Relaxed point defects in Sb3Se8Ga8 (P-3)

Each is one defect in a periodic cell, named by the atoms that it adds and removes. Nearby atoms may have rearranged, and its site needn't be the most stable one. Unless it was free, the lattice is the bulk crystal's, which may come from another functional.

One Ga vacancy (Ga47Sb18Se48, charge -1), loosely relaxed in r2SCAN+rVV10:
113
Lattice="11.1612 6.4439 0 0 12.8879 0 0 0 21.6737" pbc="T T T"
Sb 2.448 8.611 0.84
Sb 2.509 12.902 0.833
Sb 6.201 6.487 0.852
Sb 6.188 10.708 0.86
Sb 6.166 15.025 0.859
Sb 9.959 17.152 0.858
Sb 2.501 4.322 0.961
Sb 9.941 8.551 0.978
Sb 9.885 12.886 0.973
Se 9.294 5.385 4.347
Se 0 8.595 4.288
Se 3.757 8.587 4.337
Se 7.438 8.589 4.29
Se 1.838 11.786 4.341
Se 5.569 11.849 4.345
Se 3.721 15.034 4.285
Se 5.57 5.352 4.35
Se 7.456 15.035 4.353
Se 0.013 2.337 4.763
Se 1.688 5.287 4.762
Se 9.464 11.706 4.762
Ga 3.736 4.263 5.539
Ga 7.442 4.296 5.537
Ga 5.611 7.514 5.517
Ga 9.268 7.516 5.54
Ga 1.867 7.571 5.525
Ga 3.721 10.74 5.521
Ga 7.398 10.717 5.526
Ga 1.906 13.932 5.528
Ga 5.561 13.994 5.52
Ga 9.321 13.99 5.539
Ga 11.143 17.157 5.518
Ga 0.004 4.295 6.762
Ga 1.866 7.576 7.94
Ga 7.396 10.717 7.941
Ga 1.908 13.93 7.941
Ga 9.314 13.989 7.95
Ga 3.741 4.27 7.95
Ga 7.443 4.296 7.979
Ga 5.608 7.516 7.959
Ga 9.272 7.511 7.95
Ga 3.722 10.739 7.961
Ga 5.563 13.991 7.962
Ga 11.148 17.16 7.96
Se 0.018 2.329 8.729
Se 1.695 5.297 8.729
Se 9.454 11.707 8.73
Se 5.572 5.37 9.149
Se 3.744 8.588 9.143
Se 1.848 11.796 9.14
Se 5.573 11.837 9.139
Se 7.444 15.027 9.148
Se 9.307 5.376 9.152
Se 0.002 8.596 9.176
Se 7.437 8.592 9.175
Se 3.721 15.033 9.182
Se 0 4.296 12.441
Se 3.707 4.3 12.469
Se 7.441 4.296 12.464
Se 1.867 7.518 12.465
Se 5.584 7.511 12.483
Se 9.312 7.528 12.469
Se 3.722 10.74 12.474
Se 7.437 10.745 12.464
Se 9.304 13.947 12.468
Se 1.858 13.955 12.465
Se 5.587 13.966 12.484
Se 11.155 17.186 12.484
Ga 3.714 2.149 13.64
Ga 0.011 2.161 13.643
Ga 1.843 5.372 13.644
Ga 5.578 5.357 13.647
Ga 9.29 5.379 13.647
Ga 0.001 8.585 13.64
Ga 7.446 8.597 13.641
Ga 9.307 11.798 13.644
Ga 7.454 15.04 13.647
Ga 3.724 8.593 13.651
Ga 1.86 11.811 13.651
Ga 5.578 11.815 13.652
Ga 3.715 2.149 16.073
Ga 0.009 2.158 16.078
Ga 1.846 5.372 16.078
Ga 5.582 5.356 16.079
Ga 9.288 5.377 16.078
Ga 0.002 8.586 16.073
Ga 3.724 8.597 16.083
Ga 7.444 8.596 16.074
Ga 1.863 11.808 16.083
Ga 5.574 11.815 16.084
Ga 9.306 11.801 16.077
Ga 7.453 15.043 16.079
Se 5.589 7.505 17.25
Se 5.588 13.976 17.25
Se 11.146 17.182 17.248
Se 0 4.295 17.283
Se 3.706 4.298 17.255
Se 7.442 4.296 17.281
Se 1.867 7.524 17.265
Se 9.311 7.53 17.256
Se 3.721 10.739 17.281
Se 7.433 10.742 17.265
Se 9.308 13.948 17.256
Se 1.864 13.953 17.264
Sb 4.933 8.605 20.93
Sb 1.258 10.768 20.922
Sb 4.983 12.864 20.935
Sb 1.229 2.214 21.036
Sb 4.947 4.326 20.991
Sb 1.187 6.415 21.039
Sb 8.717 6.446 21.006
Sb 8.675 15.006 21.001
Sb 8.731 10.705 21.059

One Ga vacancy (Ga47Sb18Se48, charge -3), relaxed in r2SCAN+rVV10:
113
Lattice="11.1612 6.4439 0 0 12.8879 0 0 0 21.6737" pbc="T T T"
Sb 6.202 6.474 0.902
Sb 2.45 8.597 0.929
Sb 6.188 10.726 0.913
Sb 2.51 12.892 0.913
Sb 6.173 15.04 0.891
Sb 9.939 17.159 0.904
Sb 2.512 4.277 1.025
Sb 9.894 8.543 1.033
Sb 9.892 12.913 1.022
Se 0.022 2.222 4.439
Se 3.701 2.161 4.371
Se 5.577 5.344 4.396
Se 1.801 5.382 4.392
Se 9.288 5.383 4.385
Se 0.001 8.578 4.367
Se 3.768 8.6 4.386
Se 7.457 8.595 4.361
Se 1.847 11.776 4.385
Se 5.562 11.858 4.377
Se 7.464 15.036 4.38
Se 9.38 11.734 4.488
Ga 1.806 1.08 5.536
Ga 3.628 4.343 5.536
Ga 1.884 7.473 5.533
Ga 5.622 7.51 5.542
Ga 9.371 7.561 5.541
Ga 3.731 10.745 5.547
Ga 7.463 10.772 5.536
Ga 9.309 13.883 5.543
Ga 5.57 14.003 5.541
Ga 11.14 17.156 5.542
Ga 7.447 17.177 5.555
Ga 0.051 4.291 6.686
Ga 1.794 1.093 7.975
Ga 3.632 4.345 7.978
Ga 1.878 7.454 7.977
Ga 5.615 7.519 7.973
Ga 9.373 7.56 7.98
Ga 3.732 10.747 7.971
Ga 7.482 10.778 7.973
Ga 9.306 13.88 7.977
Ga 5.563 13.994 7.974
Ga 7.446 17.175 7.979
Ga 11.151 17.155 7.975
Se 9.387 11.743 9.027
Se 0.01 2.214 9.081
Se 3.698 2.161 9.13
Se 1.814 5.37 9.119
Se 5.582 5.362 9.125
Se 9.299 5.369 9.135
Se 0.004 8.574 9.136
Se 3.748 8.601 9.126
Se 7.455 8.6 9.139
Se 1.858 11.791 9.13
Se 5.573 11.841 9.138
Se 7.447 15.03 9.142
Se 3.713 4.297 12.429
Se 7.44 4.295 12.431
Se 1.866 7.528 12.427
Se 5.579 7.509 12.446
Se 9.304 7.523 12.428
Se 3.719 10.739 12.441
Se 7.429 10.74 12.43
Se 11.16 10.739 12.408
Se 1.864 13.951 12.428
Se 5.587 13.966 12.445
Se 9.304 13.954 12.431
Se 11.151 17.188 12.446
Ga 3.716 2.15 13.602
Ga 0.007 2.155 13.592
Ga 1.847 5.375 13.59
Ga 5.576 5.356 13.61
Ga 9.288 5.38 13.609
Ga 0.001 8.588 13.603
Ga 3.72 8.593 13.616
Ga 7.442 8.592 13.603
Ga 1.858 11.811 13.615
Ga 5.577 11.816 13.615
Ga 9.302 11.801 13.595
Ga 7.452 15.039 13.609
Ga 3.714 2.147 16.034
Ga 0.005 2.152 16.028
Ga 1.851 5.371 16.027
Ga 5.579 5.364 16.046
Ga 9.293 5.372 16.044
Ga 7.439 8.596 16.035
Ga 9.3 11.807 16.031
Ga 7.446 15.04 16.045
Ga 11.16 15.034 16.036
Ga 3.72 8.593 16.053
Ga 1.86 11.815 16.052
Ga 5.577 11.812 16.052
Se 1.859 1.074 17.234
Se 3.705 4.296 17.222
Se 7.439 4.296 17.244
Se 1.859 7.516 17.231
Se 5.587 7.511 17.23
Se 9.307 7.529 17.22
Se 3.719 10.74 17.248
Se 7.439 10.741 17.235
Se 11.159 10.739 17.229
Se 9.306 13.949 17.225
Se 5.582 13.971 17.226
Se 11.152 17.183 17.228
Sb 4.949 4.334 21.038
Sb 8.695 6.437 21.042
Sb 4.925 8.607 21.014
Sb 1.263 10.755 21.011
Sb 4.974 12.877 21.004
Sb 8.679 15.021 21.032
Sb 1.194 2.18 21.121
Sb 1.216 6.396 21.131
Sb 8.73 10.734 21.128

One Ga vacancy (Ga47Sb18Se48, charge -2, atomic moments summing to 0.7 μB), relaxed in r2SCAN+rVV10:
113
Lattice="11.1612 6.4439 0 0 12.8879 0 0 0 21.6737" pbc="T T T"
Sb 6.195 6.479 0.883
Sb 2.449 8.609 0.886
Sb 6.178 10.716 0.893
Sb 2.505 12.895 0.88
Sb 6.16 15.029 0.887
Sb 9.947 17.15 0.891
Sb 2.496 4.301 1.009
Sb 9.915 8.545 1.022
Sb 9.881 12.896 1.016
Se 3.712 2.154 4.324
Se 0.004 8.578 4.327
Se 7.457 8.599 4.327
Se 5.579 5.352 4.376
Se 9.295 5.382 4.373
Se 3.774 8.596 4.362
Se 1.842 11.778 4.367
Se 5.565 11.858 4.37
Se 7.46 15.039 4.374
Se 0.024 2.278 4.619
Se 1.744 5.331 4.611
Se 9.414 11.726 4.622
Ga 3.695 4.3 5.541
Ga 1.887 7.53 5.531
Ga 5.627 7.515 5.532
Ga 9.322 7.537 5.543
Ga 3.725 10.742 5.537
Ga 7.432 10.75 5.535
Ga 1.864 13.946 5.536
Ga 9.315 13.936 5.542
Ga 5.564 14.004 5.535
Ga 11.144 17.148 5.534
Ga 7.446 17.183 5.551
Ga 0.002 4.297 6.777
Ga 3.701 4.31 7.96
Ga 1.885 7.524 7.955
Ga 5.618 7.518 7.971
Ga 9.326 7.529 7.963
Ga 3.725 10.74 7.971
Ga 7.437 10.751 7.957
Ga 1.857 13.948 7.958
Ga 9.306 13.936 7.961
Ga 5.565 13.995 7.974
Ga 7.447 17.184 7.987
Ga 11.15 17.155 7.972
Se 0.019 2.266 8.908
Se 1.753 5.332 8.904
Se 9.405 11.736 8.901
Se 5.582 5.37 9.146
Se 3.755 8.595 9.144
Se 1.853 11.79 9.141
Se 5.57 11.838 9.139
Se 7.447 15.033 9.149
Se 3.709 2.157 9.157
Se 0.006 8.578 9.153
Se 7.455 8.598 9.156
Se 9.307 18.259 9.151
Se 0 4.295 12.416
Se 3.708 4.298 12.439
Se 7.44 4.297 12.444
Se 1.866 7.519 12.438
Se 9.308 7.526 12.44
Se 7.437 10.746 12.436
Se 1.857 13.957 12.435
Se 9.303 13.95 12.439
Se 5.582 7.513 12.457
Se 3.72 10.74 12.456
Se 5.585 13.964 12.458
Se 11.157 17.187 12.458
Ga 3.712 2.149 13.609
Ga 0.007 2.158 13.609
Ga 1.845 5.372 13.609
Ga 5.574 5.359 13.618
Ga 9.293 5.38 13.617
Ga 0 8.586 13.609
Ga 3.72 8.59 13.625
Ga 7.445 8.598 13.61
Ga 1.859 11.816 13.624
Ga 5.581 11.814 13.625
Ga 9.306 11.801 13.609
Ga 7.453 15.038 13.617
Ga 3.716 2.149 16.044
Ga 0.008 2.155 16.048
Ga 1.848 5.375 16.047
Ga 0.001 8.588 16.045
Ga 7.444 8.593 16.046
Ga 9.302 11.803 16.047
Ga 5.582 5.358 16.053
Ga 9.289 5.375 16.053
Ga 3.724 8.596 16.061
Ga 1.861 11.805 16.06
Ga 5.573 11.816 16.061
Ga 7.451 15.042 16.053
Se 0 4.296 17.248
Se 3.706 4.298 17.229
Se 1.864 7.524 17.241
Se 5.589 7.506 17.23
Se 9.31 7.528 17.232
Se 7.433 10.74 17.238
Se 9.308 13.949 17.231
Se 1.864 13.953 17.237
Se 5.586 13.976 17.23
Se 11.145 17.181 17.229
Se 3.72 10.739 17.259
Se 7.441 17.183 17.255
Sb 4.931 4.328 21.03
Sb 8.703 6.44 21.043
Sb 4.927 8.599 20.972
Sb 1.252 10.763 20.969
Sb 4.972 12.868 20.966
Sb 8.67 15.005 21.034
Sb 1.207 2.201 21.097
Sb 1.192 6.406 21.098
Sb 8.725 10.714 21.113

One Sb vacancy (Ga48Sb17Se48, charge -1), loosely relaxed in r2SCAN+rVV10:
113
Lattice="11.1612 6.4439 0 0 12.8879 0 0 0 21.6737" pbc="T T T"
Sb 6.152 6.289 0.731
Sb 9.963 16.958 0.722
Sb 2.371 4.257 0.771
Sb 6.035 10.621 0.811
Sb 10.07 12.77 0.834
Sb 9.829 8.289 0.866
Sb 2.54 8.678 0.891
Sb 6.03 14.758 0.909
Se 1.872 11.82 4.342
Se 0.036 2.169 4.41
Se 3.739 2.162 4.359
Se 1.864 5.402 4.401
Se 5.582 5.362 4.41
Se 9.298 5.405 4.381
Se 0.02 8.593 4.362
Se 3.766 8.589 4.408
Se 7.451 8.603 4.368
Se 5.596 11.844 4.382
Se 9.3 11.805 4.414
Se 7.487 15.05 4.394
Ga 0.008 10.749 5.524
Ga 3.732 10.757 5.539
Ga 0.017 4.313 5.584
Ga 3.716 4.294 5.569
Ga 7.46 4.306 5.574
Ga 1.879 7.545 5.572
Ga 5.62 7.517 5.582
Ga 9.313 7.548 5.562
Ga 7.435 10.738 5.574
Ga 1.9 13.958 5.552
Ga 5.6 13.991 5.551
Ga 9.336 13.967 5.571
Ga 0.014 4.307 8.011
Ga 3.72 4.299 8.003
Ga 7.451 4.304 8.003
Ga 1.871 7.536 8
Ga 5.614 7.518 8.008
Ga 9.313 7.539 7.994
Ga 7.441 10.739 8.004
Ga 0.013 10.754 7.963
Ga 3.724 10.759 7.973
Ga 1.883 13.956 7.986
Ga 5.595 13.988 7.982
Ga 9.326 13.967 8
Se 0.026 2.15 9.169
Se 1.871 5.39 9.188
Se 5.586 5.37 9.183
Se 9.321 5.383 9.161
Se 0.014 8.62 9.173
Se 3.744 8.611 9.158
Se 7.461 8.6 9.2
Se 1.865 11.816 9.171
Se 5.58 11.834 9.159
Se 9.305 11.819 9.179
Se 3.729 15.039 9.179
Se 7.459 15.041 9.175
Se 1.87 1.094 12.493
Se 3.715 4.32 12.483
Se 7.437 4.318 12.475
Se 5.584 7.543 12.509
Se 1.866 7.573 12.483
Se 9.298 7.564 12.486
Se 3.727 10.777 12.489
Se 7.413 10.78 12.488
Se 11.157 10.771 12.49
Se 5.585 13.998 12.516
Se 9.299 13.991 12.496
Se 11.148 17.225 12.514
Ga 1.86 5.421 13.649
Ga 0.012 2.174 13.665
Ga 3.716 2.182 13.683
Ga 5.579 5.379 13.667
Ga 9.27 5.42 13.668
Ga 3.727 8.638 13.68
Ga 7.442 8.638 13.674
Ga 1.866 11.835 13.681
Ga 9.283 11.835 13.662
Ga 5.567 11.853 13.7
Ga 7.45 15.075 13.69
Ga 11.158 15.066 13.676
Ga 0.018 2.189 16.094
Ga 3.716 2.184 16.116
Ga 1.854 5.441 16.07
Ga 5.579 5.378 16.1
Ga 9.273 5.427 16.096
Ga 3.726 8.648 16.114
Ga 7.447 8.641 16.105
Ga 1.859 11.835 16.115
Ga 9.286 11.841 16.09
Ga 5.557 11.859 16.138
Ga 7.452 15.085 16.126
Ga 11.16 15.073 16.107
Se 0.009 4.349 17.245
Se 1.864 1.095 17.285
Se 3.686 4.345 17.268
Se 7.439 4.34 17.311
Se 5.592 7.533 17.256
Se 1.869 7.571 17.28
Se 9.316 7.58 17.278
Se 3.711 10.776 17.328
Se 7.426 10.783 17.296
Se 5.586 14.019 17.302
Se 9.313 13.978 17.279
Se 11.125 17.232 17.26
Sb 0.73 2.62 20.691
Sb 1.079 10.269 20.674
Sb 9.416 10.508 20.771
Sb 8.648 6.203 20.897
Sb 4.919 8.512 20.914
Sb 4.896 4.061 20.98
Sb 1.348 6.562 21.021
Sb 4.904 12.608 21.003
Sb 8.539 14.797 21.024

One Se vacancy (Ga48Sb18Se47, charge -2), loosely relaxed in r2SCAN+rVV10:
113
Lattice="11.1612 6.4439 0 0 12.8879 0 0 0 21.6737" pbc="T T T"
Sb 6.204 6.475 0.837
Sb 2.48 12.914 0.844
Sb 9.929 12.916 0.845
Sb 2.507 4.275 0.854
Sb 2.46 8.582 0.864
Sb 9.886 8.579 0.853
Sb 6.222 10.717 0.858
Sb 6.185 15.027 0.856
Sb 9.927 17.168 0.869
Se 0.125 2.181 4.271
Se 1.875 5.42 4.337
Se 1.853 11.728 4.322
Se 3.781 15.051 4.256
Se 5.606 5.364 4.42
Se 0.003 8.583 4.396
Se 3.786 8.565 4.44
Se 5.574 11.831 4.426
Se 9.272 11.798 4.369
Se 7.486 15.073 4.442
Se 9.339 5.454 4.464
Se 7.522 8.583 4.451
Ga 3.701 4.273 5.513
Ga 1.954 13.915 5.537
Ga 0.026 4.295 5.581
Ga 7.493 4.346 5.616
Ga 1.874 7.511 5.578
Ga 5.66 7.507 5.621
Ga 0.012 10.736 5.598
Ga 3.702 10.738 5.572
Ga 7.447 10.738 5.611
Ga 9.321 13.922 5.578
Ga 5.563 14.007 5.556
Ga 9.503 7.634 5.679
Ga 1.47 0.97 7.977
Ga 3.617 4.226 7.954
Ga 7.495 4.403 8.042
Ga 1.796 7.421 8.012
Ga 5.684 7.511 8.05
Ga 10.853 10.422 8.025
Ga 3.673 10.7 8.001
Ga 9.248 13.947 8.007
Ga 5.436 13.997 7.993
Ga 11.131 17.18 8.039
Ga 10.109 7.988 8.051
Ga 7.405 10.703 8.05
Se 3.498 2.091 9.114
Se 1.692 5.212 9.089
Se 5.508 5.323 9.143
Se 9.373 5.549 9.128
Se 3.723 8.512 9.142
Se 7.583 8.559 9.147
Se 7.378 15.088 9.127
Se 1.86 11.721 9.205
Se 5.518 11.827 9.151
Se 9.21 11.856 9.21
Se 11.119 15.005 9.177
Se 3.707 4.295 12.467
Se 7.44 4.299 12.453
Se 1.864 7.521 12.47
Se 5.585 7.506 12.466
Se 9.319 7.53 12.471
Se 3.718 10.737 12.462
Se 7.425 10.746 12.471
Se 11.16 10.728 12.458
Se 1.852 13.955 12.469
Se 5.583 13.973 12.468
Se 9.301 13.953 12.477
Se 11.151 17.183 12.473
Ga 3.713 2.147 13.636
Ga 1.847 5.372 13.64
Ga 5.577 5.357 13.639
Ga 9.29 5.377 13.637
Ga 3.73 8.592 13.64
Ga 7.441 8.592 13.629
Ga 1.857 11.803 13.641
Ga 5.565 11.823 13.643
Ga 9.299 11.799 13.64
Ga 7.445 15.048 13.641
Ga 11.16 15.035 13.642
Ga 0.01 2.153 13.661
Ga 3.72 2.147 16.068
Ga 0.008 2.156 16.09
Ga 1.848 5.372 16.073
Ga 5.582 5.365 16.072
Ga 9.294 5.375 16.071
Ga 3.726 8.596 16.073
Ga 7.441 8.592 16.063
Ga 1.861 11.808 16.074
Ga 5.574 11.817 16.075
Ga 9.301 11.805 16.073
Ga 7.446 15.041 16.073
Ga 11.159 15.036 16.071
Se 3.709 4.297 17.25
Se 7.442 4.297 17.271
Se 1.866 7.527 17.254
Se 5.588 7.51 17.253
Se 9.303 7.528 17.257
Se 3.72 10.739 17.272
Se 7.431 10.738 17.254
Se 11.159 10.745 17.282
Se 1.87 13.951 17.261
Se 5.587 13.971 17.256
Se 9.304 13.95 17.255
Se 11.15 17.186 17.254
Sb 1.212 2.17 20.972
Sb 4.99 4.304 20.97
Sb 1.252 6.424 20.979
Sb 8.685 6.416 20.963
Sb 4.933 8.619 20.964
Sb 1.251 10.747 20.986
Sb 8.703 10.759 20.972
Sb 4.968 12.869 20.979
Sb 8.664 15.057 20.968

One Se vacancy (Ga48Sb18Se47, charge -1, atomic moments summing to 0.6 μB), loosely relaxed in r2SCAN+rVV10:
113
Lattice="11.1612 6.4439 0 0 12.8879 0 0 0 21.6737" pbc="T T T"
Sb 2.494 4.279 0.829
Sb 6.198 6.471 0.802
Sb 2.458 8.582 0.842
Sb 9.874 8.583 0.788
Sb 6.218 10.722 0.827
Sb 2.466 12.915 0.836
Sb 9.921 12.912 0.831
Sb 6.167 15.031 0.844
Sb 9.919 17.175 0.838
Se 0.078 2.159 4.216
Se 3.749 15.04 4.35
Se 1.865 5.395 4.394
Se 5.599 5.357 4.409
Se 9.325 5.422 4.445
Se 0.008 8.581 4.385
Se 3.766 8.571 4.447
Se 7.489 8.588 4.422
Se 1.859 11.764 4.388
Se 5.57 11.835 4.42
Se 9.278 11.796 4.393
Se 7.475 15.055 4.45
Ga 1.86 1.074 5.53
Ga 0.005 4.237 5.536
Ga 3.722 4.288 5.556
Ga 7.476 4.332 5.61
Ga 1.863 7.516 5.593
Ga 5.642 7.499 5.605
Ga 9.448 7.607 5.605
Ga 0.003 10.721 5.593
Ga 3.721 10.736 5.596
Ga 7.43 10.736 5.598
Ga 9.33 13.936 5.586
Ga 5.575 13.986 5.589
Ga 1.502 1.073 7.983
Ga 3.668 4.254 7.988
Ga 7.499 4.395 8.035
Ga 1.811 7.438 8.024
Ga 5.69 7.505 8.032
Ga 9.926 7.897 8.014
Ga 10.965 10.399 7.985
Ga 3.695 10.724 8.022
Ga 7.421 10.723 8.03
Ga 9.297 13.94 8.014
Ga 5.488 13.984 8.021
Ga 11.153 17.167 8.026
Se 3.533 2.104 9.124
Se 1.717 5.212 9.1
Se 9.395 5.557 9.112
Se 7.616 8.569 9.127
Se 7.426 15.08 9.147
Se 5.547 5.342 9.177
Se 3.74 8.525 9.15
Se 1.845 11.796 9.176
Se 5.554 11.819 9.184
Se 9.285 11.796 9.171
Se 11.144 15.016 9.206
Se 3.707 4.298 12.477
Se 7.443 4.298 12.464
Se 1.866 7.52 12.479
Se 5.585 7.508 12.477
Se 9.317 7.532 12.48
Se 3.717 10.739 12.467
Se 7.428 10.743 12.48
Se 11.158 10.729 12.465
Se 9.301 13.95 12.483
Se 1.852 13.955 12.477
Se 5.582 13.972 12.477
Se 11.148 17.184 12.482
Ga 3.713 2.148 13.645
Ga 5.58 5.358 13.648
Ga 3.729 8.596 13.649
Ga 7.442 8.592 13.644
Ga 1.856 11.803 13.65
Ga 5.567 11.821 13.65
Ga 7.446 15.044 13.65
Ga 11.16 15.033 13.649
Ga 0.009 2.154 13.668
Ga 1.845 5.371 13.65
Ga 9.29 5.379 13.65
Ga 9.3 11.799 13.652
Ga 3.718 2.147 16.075
Ga 0.008 2.156 16.097
Ga 1.846 5.373 16.083
Ga 5.58 5.362 16.08
Ga 9.29 5.375 16.083
Ga 3.726 8.597 16.081
Ga 7.44 8.592 16.074
Ga 1.859 11.807 16.082
Ga 5.567 11.819 16.081
Ga 9.3 11.804 16.084
Ga 7.446 15.042 16.082
Ga 11.159 15.036 16.077
Se 3.706 4.296 17.255
Se 7.438 4.297 17.278
Se 1.865 7.528 17.258
Se 5.586 7.508 17.257
Se 9.304 7.528 17.262
Se 3.717 10.739 17.278
Se 7.424 10.74 17.256
Se 11.159 10.744 17.288
Se 1.869 13.949 17.265
Se 5.586 13.973 17.259
Se 9.305 13.951 17.259
Se 11.148 17.185 17.259
Sb 1.216 2.167 20.942
Sb 4.98 4.304 20.947
Sb 1.241 6.43 20.949
Sb 8.668 6.41 20.922
Sb 4.931 8.619 20.945
Sb 8.69 10.775 20.929
Sb 1.25 10.748 20.965
Sb 4.952 12.873 20.97
Sb 8.65 15.054 20.953

One interstitial Ga atom (Ga49Sb18Se48, charge +1), loosely relaxed in r2SCAN+rVV10:
115
Lattice="11.1612 6.4439 0 0 12.8879 0 0 0 21.6737" pbc="T T T"
Sb 2.414 12.808 0.51
Sb 6.244 14.966 0.504
Sb 2.521 4.194 0.587
Sb 6.178 6.448 0.734
Sb 9.905 8.609 0.737
Sb 6.204 10.723 0.713
Sb 2.459 8.548 0.905
Sb 9.934 12.925 0.854
Sb 9.885 17.23 1.01
Ga 3.783 14.839 1.725
Se 0.014 2.156 4.397
Se 1.855 5.387 4.374
Se 5.579 5.367 4.405
Se 0.002 8.602 4.374
Se 3.747 8.601 4.426
Se 7.444 8.599 4.374
Se 1.858 11.812 4.385
Se 5.575 11.833 4.402
Se 9.297 11.801 4.418
Se 7.455 15.047 4.38
Se 3.723 2.154 4.515
Se 9.288 5.407 4.452
Ga 0.014 4.301 5.588
Ga 7.435 4.293 5.601
Ga 3.708 4.374 5.607
Ga 1.859 7.532 5.57
Ga 5.608 7.522 5.591
Ga 9.297 7.564 5.6
Ga 0.001 10.739 5.581
Ga 7.431 10.73 5.584
Ga 3.719 10.755 5.594
Ga 1.807 13.927 5.61
Ga 5.65 13.948 5.61
Ga 9.312 13.968 5.57
Ga 0.008 4.302 8.019
Ga 3.711 4.315 8.036
Ga 7.436 4.295 8.028
Ga 1.861 7.531 8.006
Ga 5.602 7.516 8.022
Ga 9.3 7.55 8.029
Ga 7.427 10.737 8.016
Ga 3.72 10.754 8.023
Ga 1.86 13.952 8.038
Ga 5.602 13.973 8.038
Ga 9.31 13.964 8.006
Ga 11.159 17.181 8.013
Se 0.012 2.159 9.201
Se 3.724 2.155 9.181
Se 1.853 5.393 9.198
Se 5.578 5.371 9.203
Se 9.301 5.387 9.175
Se 0.001 8.593 9.19
Se 3.73 8.596 9.173
Se 7.439 8.604 9.215
Se 1.852 11.806 9.204
Se 5.578 11.825 9.2
Se 9.295 11.813 9.173
Se 7.463 15.039 9.204
Se 3.708 4.306 12.492
Se 7.438 4.3 12.481
Se 1.867 7.533 12.505
Se 5.58 7.512 12.503
Se 9.305 7.53 12.499
Se 3.723 10.741 12.48
Se 7.431 10.746 12.505
Se 11.159 10.743 12.486
Se 1.861 13.957 12.49
Se 5.586 13.972 12.492
Se 9.306 13.954 12.503
Se 11.146 17.185 12.503
Ga 0.008 2.157 13.669
Ga 3.718 2.154 13.653
Ga 1.847 5.38 13.667
Ga 5.579 5.36 13.67
Ga 9.285 5.38 13.67
Ga 3.729 8.604 13.677
Ga 7.438 8.594 13.67
Ga 1.861 11.805 13.657
Ga 5.567 11.824 13.67
Ga 9.301 11.805 13.677
Ga 7.449 15.046 13.664
Ga 11.159 15.037 13.678
Ga 0.003 2.163 16.102
Ga 3.719 2.153 16.076
Ga 1.836 5.389 16.097
Ga 5.581 5.364 16.103
Ga 9.284 5.391 16.101
Ga 3.727 8.6 16.112
Ga 7.439 8.597 16.099
Ga 1.861 11.804 16.083
Ga 5.56 11.824 16.102
Ga 9.293 11.807 16.111
Ga 11.156 15.042 16.111
Ga 7.457 15.056 16.094
Se 3.694 4.299 17.257
Se 7.442 4.303 17.302
Se 1.864 7.534 17.289
Se 5.589 7.507 17.283
Se 9.307 7.54 17.286
Se 3.711 10.746 17.302
Se 7.415 10.746 17.281
Se 11.158 10.747 17.305
Se 1.871 13.95 17.253
Se 5.59 13.989 17.257
Se 9.299 13.954 17.286
Se 11.146 17.204 17.266
Sb 1.136 2.133 20.716
Sb 5.03 4.33 20.74
Sb 4.967 12.77 20.707
Sb 8.706 6.386 20.937
Sb 4.874 8.597 20.894
Sb 0.924 10.349 20.882
Sb 8.718 10.81 20.87
Sb 9.075 15.17 20.873
Sb 1.214 6.506 20.972
